Relaxed structures: Pm-3m NiAl(110) on F-43m ZnS(110)

11 cells of NiAl(110) on 6 of ZnS(110), with [1-13] along [1-1-1]; the film is strained by −1.8% and −1.8% in the plane and +1.2% along its normal. The learned potential PET-MAD placed the film on the substrate, for up to three pairs of terminations. DFT then relaxed up to 6 Å on each side of the interface, with the rest of the substrate held and the rest of the film rigid, and the same atoms of each slab alone.

The interface (66 Al, 66 Ni, 60 S and 60 Zn atoms), relaxed in r2SCAN+rVV10:
252
Lattice="7.595 5.3705 0 -7.595 10.7409 0 0 0 43.2" pbc="T T F"
S -0.002 4.121 6.787
S 3.796 4.121 6.787
S -3.799 9.491 6.787
S -0.002 9.491 6.787
S 3.796 9.491 6.787
S -0.002 14.861 6.787
Zn -1.902 3.067 7.353
Zn 1.896 3.067 7.353
Zn -5.699 8.438 7.353
Zn -1.902 8.438 7.353
Zn 1.896 8.438 7.353
Zn -1.902 13.809 7.353
Zn 0.002 5.366 8.728
Zn 3.799 5.366 8.728
Zn -3.796 10.737 8.728
Zn 0.002 10.737 8.728
Zn 3.799 10.737 8.728
Zn 0.002 16.107 8.728
S 1.9 1.343 8.829
S -1.898 6.714 8.829
S 1.9 6.714 8.829
S 5.697 6.714 8.829
S -1.898 12.084 8.829
S 1.9 12.084 8.829
Zn -1.898 2.696 10.735
Zn 1.9 2.696 10.735
S 0.001 4.047 10.686
S 3.799 4.047 10.686
Zn -5.695 8.066 10.735
Zn -1.898 8.066 10.735
Zn 1.9 8.066 10.735
S -3.796 9.418 10.686
S 0.001 9.418 10.686
S 3.799 9.418 10.686
Zn -1.898 13.437 10.735
S 0.001 14.788 10.686
Zn 0 0 12.606
S 1.899 1.343 12.606
Zn -3.797 5.37 12.606
Zn 0 5.37 12.606
Zn 3.797 5.37 12.606
S -1.899 6.713 12.606
S 1.899 6.713 12.606
S 5.696 6.713 12.606
Zn -3.797 10.741 12.606
Zn 0 10.741 12.606
S -1.899 12.084 12.606
S 1.899 12.084 12.606
Zn -1.899 2.685 14.505
Zn 1.899 2.685 14.505
S 0 4.028 14.505
S 3.797 4.028 14.505
Zn -5.696 8.056 14.505
Zn -1.899 8.056 14.505
Zn 1.899 8.056 14.505
S -3.797 9.398 14.505
S 0 9.398 14.505
S 3.798 9.398 14.505
Zn -1.899 13.426 14.505
S 0 14.769 14.505
Zn 0 0 16.404
S 1.899 1.343 16.404
Zn -3.797 5.37 16.404
Zn 0 5.37 16.404
Zn 3.797 5.37 16.404
S -1.899 6.713 16.404
S 1.899 6.713 16.404
S 5.696 6.713 16.404
Zn -3.797 10.741 16.404
Zn 0 10.741 16.404
S -1.899 12.084 16.404
S 1.899 12.084 16.404
Zn -1.899 2.685 18.302
Zn 1.899 2.685 18.302
S 0 4.028 18.302
S 3.797 4.028 18.302
Zn -5.696 8.056 18.302
Zn -1.899 8.056 18.302
Zn 1.899 8.056 18.302
S -3.797 9.398 18.302
S 0 9.398 18.302
S 3.798 9.398 18.302
Zn -1.899 13.426 18.302
S 0 14.769 18.302
S 5.716 6.636 20.1
S -5.693 11.992 20.113
Zn -3.799 5.447 20.161
Zn 0.038 5.44 20.158
Zn 3.792 5.353 20.203
S 1.937 6.751 20.212
Zn -3.786 10.677 20.244
Zn -0.01 10.775 20.185
S -1.926 12.073 20.212
S 1.884 12.11 20.243
S -1.876 6.741 20.253
Zn 0.015 16.021 20.264
Zn -1.92 2.743 21.832
Zn 1.895 2.618 21.939
S 0.006 3.995 21.967
S 3.755 3.976 22.065
Zn 1.921 8.121 22.105
S -3.8 9.293 22.124
S 0.011 9.427 22.08
S 3.824 9.477 22.08
Zn -1.916 13.407 22.126
Zn -1.857 8.05 22.193
S -0.015 14.707 22.178
Zn 1.875 13.35 22.254
S 5.554 6.718 23.616
S -5.777 11.954 23.732
Zn 3.659 5.402 23.88
S 1.719 6.698 23.928
S -1.97 12.076 24.04
Zn 0.614 4.471 24.105
Zn 7.329 5.329 24.124
Zn -3.908 10.523 24.082
Zn -3.146 4.495 24.235
Zn -0.034 10.383 24.157
S 1.846 12.03 24.253
S -1.681 7.349 24.49
Al 2.38 1.82 25.957
Al 5.172 6.717 25.979
Ni -2.145 5.799 26.084
Ni 2.747 6.433 26.103
Al -3.158 8.231 26.067
Ni -0.604 8.567 26.119
Al 1.761 8.662 26.121
Al -0.39 13.095 26.146
Al -1.008 3.714 26.153
Al 3.82 4.217 26.156
Al 0.291 6.229 26.151
Al -6.521 10.052 26.232
Al -1.781 10.616 26.208
Al 3.062 11.05 26.15
Ni -2.765 12.791 26.179
Ni 2 13.216 26.226
Ni 1.348 3.999 26.29
Ni 6.278 4.561 26.302
Ni 4.135 8.886 26.324
Ni -0.016 1.5 26.375
Ni -4.164 10.337 26.407
Ni 0.66 10.847 26.373
Ni 3.093 3.017 28.132
Ni -3.782 6.929 28.098
Al -1.399 7.191 28.147
Ni 1.003 7.436 28.123
Ni -1.766 2.518 28.17
Al -2.759 4.744 28.24
Ni -0.378 5.002 28.197
Al 2.069 5.235 28.212
Ni 4.502 5.482 28.158
Al 3.412 7.634 28.203
Ni -2.43 9.351 28.21
Ni 2.413 9.865 28.224
Ni -5.837 11.338 28.195
Al -3.43 11.601 28.249
Ni -1.024 11.835 28.192
Al -2.084 14.02 28.215
Al 0.679 2.794 28.262
Al 6.91 5.693 28.302
Al -4.85 9.088 28.274
Al -0.018 9.607 28.262
Al 1.398 12.055 28.29
Ni 0.353 14.224 28.258
Al 3.79 4.246 30.229
Ni -2.066 5.955 30.238
Al 0.34 6.213 30.234
Ni 0.002 1.564 30.266
Al 2.413 1.821 30.256
Al -1.046 3.756 30.252
Ni 1.372 4.022 30.3
Ni 6.213 4.466 30.309
Ni 2.762 6.436 30.261
Al 5.173 6.681 30.255
Ni -5.543 7.92 30.291
Al -3.121 8.138 30.255
Ni -0.727 8.391 30.256
Al 1.707 8.625 30.252
Ni 4.125 8.877 30.257
Al -6.559 10.114 30.275
Ni -4.141 10.359 30.268
Al -1.729 10.592 30.26
Ni 0.693 10.825 30.284
Al 3.111 11.09 30.259
Ni -2.763 12.797 30.269
Al -0.353 13.02 30.275
Ni -1.735 2.538 32.32
Al 0.681 2.782 32.312
Ni 3.098 3.026 32.32
Al -2.771 4.735 32.312
Ni -0.354 4.979 32.32
Al 2.062 5.223 32.312
Ni 4.479 5.467 32.32
Al 6.896 5.711 32.312
Ni -3.806 6.932 32.32
Al -1.39 7.176 32.312
Ni 1.027 7.42 32.32
Al 3.443 7.664 32.312
Al -4.842 9.129 32.312
Ni -2.425 9.373 32.32
Al -0.009 9.617 32.312
Ni 2.408 9.861 32.32
Ni -5.878 11.326 32.32
Al -3.461 11.57 32.312
Ni -1.044 11.814 32.32
Al 1.372 12.058 32.312
Al -2.08 14.011 32.312
Ni 0.337 14.255 32.32
Ni -0.01 1.562 34.311
Ni 1.371 4.003 34.311
Ni 6.204 4.491 34.311
Ni -2.081 5.955 34.311
Ni 2.752 6.444 34.311
Ni -5.533 7.908 34.311
Ni -0.7 8.397 34.311
Ni 4.133 8.885 34.311
Ni -4.153 10.35 34.311
Ni 0.68 10.838 34.311
Ni -2.772 12.791 34.311
Al 2.407 1.806 34.361
Al -1.046 3.759 34.361
Al 3.788 4.247 34.361
Al 0.335 6.2 34.361
Al 5.168 6.688 34.361
Al -3.117 8.153 34.361
Al 1.716 8.641 34.361
Al -6.569 10.106 34.361
Al -1.736 10.594 34.361
Al 3.097 11.082 34.361
Al -0.355 13.035 34.361
Ni -1.735 2.539 36.305
Ni 3.098 3.027 36.305
Ni -0.355 4.98 36.305
Ni 4.479 5.468 36.305
Ni -3.807 6.933 36.305
Ni 1.026 7.421 36.305
Ni -2.426 9.374 36.305
Ni 2.407 9.862 36.305
Ni -5.878 11.327 36.305
Ni -1.045 11.815 36.305
Ni 0.336 14.256 36.305
Al 0.681 2.784 36.467
Al -2.771 4.737 36.467
Al 2.062 5.226 36.467
Al 6.895 5.714 36.467
Al -1.39 7.178 36.467
Al 3.443 7.667 36.467
Al -4.843 9.131 36.467
Al -0.009 9.62 36.467
Al -3.462 11.572 36.467
Al 1.371 12.061 36.467
Al -2.081 14.014 36.467

The strained slab of Pm-3m NiAl(110) alone (66 Al and 66 Ni atoms), relaxed in r2SCAN+rVV10:
132
Lattice="7.595 5.3705 0 -7.595 10.7409 0 0 0 24" pbc="T T F"
Al 2.418 1.792 6.755
Al -1.034 3.745 6.755
Al 3.799 4.233 6.755
Al 0.346 6.186 6.755
Al 5.18 6.674 6.755
Al -3.106 8.139 6.755
Al 1.727 8.627 6.755
Al -6.558 10.092 6.755
Al -1.725 10.58 6.755
Al 3.108 11.068 6.755
Al -0.344 13.021 6.755
Ni 0.001 1.548 6.991
Ni 1.382 3.989 6.991
Ni 6.215 4.477 6.991
Ni -2.07 5.942 6.991
Ni 2.763 6.43 6.991
Ni -5.522 7.895 6.991
Ni -0.689 8.383 6.991
Ni 4.144 8.871 6.991
Ni -4.142 10.336 6.991
Ni 0.692 10.824 6.991
Ni -2.761 12.777 6.991
Ni -1.725 2.524 8.924
Al 0.692 2.768 8.919
Ni 3.108 3.012 8.924
Al -2.76 4.721 8.919
Ni -0.344 4.965 8.924
Al 2.073 5.209 8.919
Ni 4.489 5.454 8.924
Al 6.906 5.698 8.919
Ni -3.796 6.918 8.924
Al -1.38 7.162 8.919
Ni 1.037 7.407 8.924
Al 3.454 7.651 8.919
Al -4.832 9.115 8.919
Ni -2.415 9.359 8.924
Al 0.001 9.604 8.919
Ni 2.418 9.848 8.924
Ni -5.868 11.312 8.924
Al -3.451 11.556 8.919
Ni -1.035 11.8 8.924
Al 1.382 12.045 8.919
Al -2.07 13.998 8.919
Ni 0.346 14.242 8.924
Ni 0.002 1.548 10.951
Al 2.418 1.792 10.968
Al -1.034 3.744 10.968
Ni 1.383 3.989 10.951
Al 3.799 4.233 10.968
Ni 6.216 4.477 10.951
Ni -2.07 5.941 10.951
Al 0.347 6.186 10.968
Ni 2.764 6.43 10.951
Al 5.18 6.674 10.968
Ni -5.522 7.894 10.951
Al -3.105 8.139 10.968
Ni -0.689 8.383 10.951
Al 1.728 8.627 10.968
Ni 4.144 8.871 10.951
Al -6.558 10.091 10.968
Ni -4.141 10.335 10.951
Al -1.724 10.58 10.968
Ni 0.692 10.824 10.951
Al 3.109 11.068 10.968
Ni -2.76 12.777 10.951
Al -0.344 13.021 10.968
Ni -1.724 2.524 13.021
Al 0.692 2.768 13.013
Ni 3.109 3.012 13.021
Al -2.76 4.721 13.013
Ni -0.343 4.965 13.021
Al 2.073 5.209 13.013
Ni 4.49 5.453 13.021
Al 6.906 5.697 13.013
Ni -3.795 6.918 13.021
Al -1.379 7.162 13.013
Ni 1.038 7.406 13.021
Al 3.454 7.65 13.013
Al -4.831 9.115 13.013
Ni -2.414 9.359 13.021
Al 0.002 9.603 13.013
Ni 2.419 9.847 13.021
Ni -5.867 11.312 13.021
Al -3.45 11.556 13.013
Ni -1.034 11.8 13.021
Al 1.383 12.044 13.013
Al -2.07 13.997 13.013
Ni 0.347 14.241 13.021
Ni 0.001 1.548 15.012
Ni 1.382 3.989 15.012
Ni 6.215 4.477 15.012
Ni -2.071 5.942 15.012
Ni 2.763 6.43 15.012
Ni -5.523 7.895 15.012
Ni -0.69 8.383 15.012
Ni 4.144 8.871 15.012
Ni -4.142 10.336 15.012
Ni 0.691 10.824 15.012
Ni -2.761 12.777 15.012
Al 2.417 1.792 15.062
Al -1.035 3.745 15.062
Al 3.798 4.233 15.062
Al 0.346 6.186 15.062
Al 5.179 6.675 15.062
Al -3.106 8.139 15.062
Al 1.727 8.627 15.062
Al -6.558 10.092 15.062
Al -1.725 10.58 15.062
Al 3.108 11.069 15.062
Al -0.344 13.021 15.062
Ni -1.725 2.525 17.006
Ni 3.108 3.013 17.006
Ni -0.344 4.966 17.006
Ni 4.489 5.454 17.006
Ni -3.796 6.919 17.006
Ni 1.037 7.407 17.006
Ni -2.415 9.36 17.006
Ni 2.418 9.848 17.006
Ni -5.867 11.313 17.006
Ni -1.034 11.801 17.006
Ni 0.347 14.242 17.006
Al 0.692 2.771 17.168
Al -2.761 4.724 17.168
Al 2.073 5.212 17.168
Al 6.906 5.7 17.168
Al -1.38 7.165 17.168
Al 3.454 7.653 17.168
Al -4.832 9.118 17.168
Al 0.001 9.606 17.168
Al -3.451 11.559 17.168
Al 1.382 12.047 17.168
Al -2.07 14 17.168
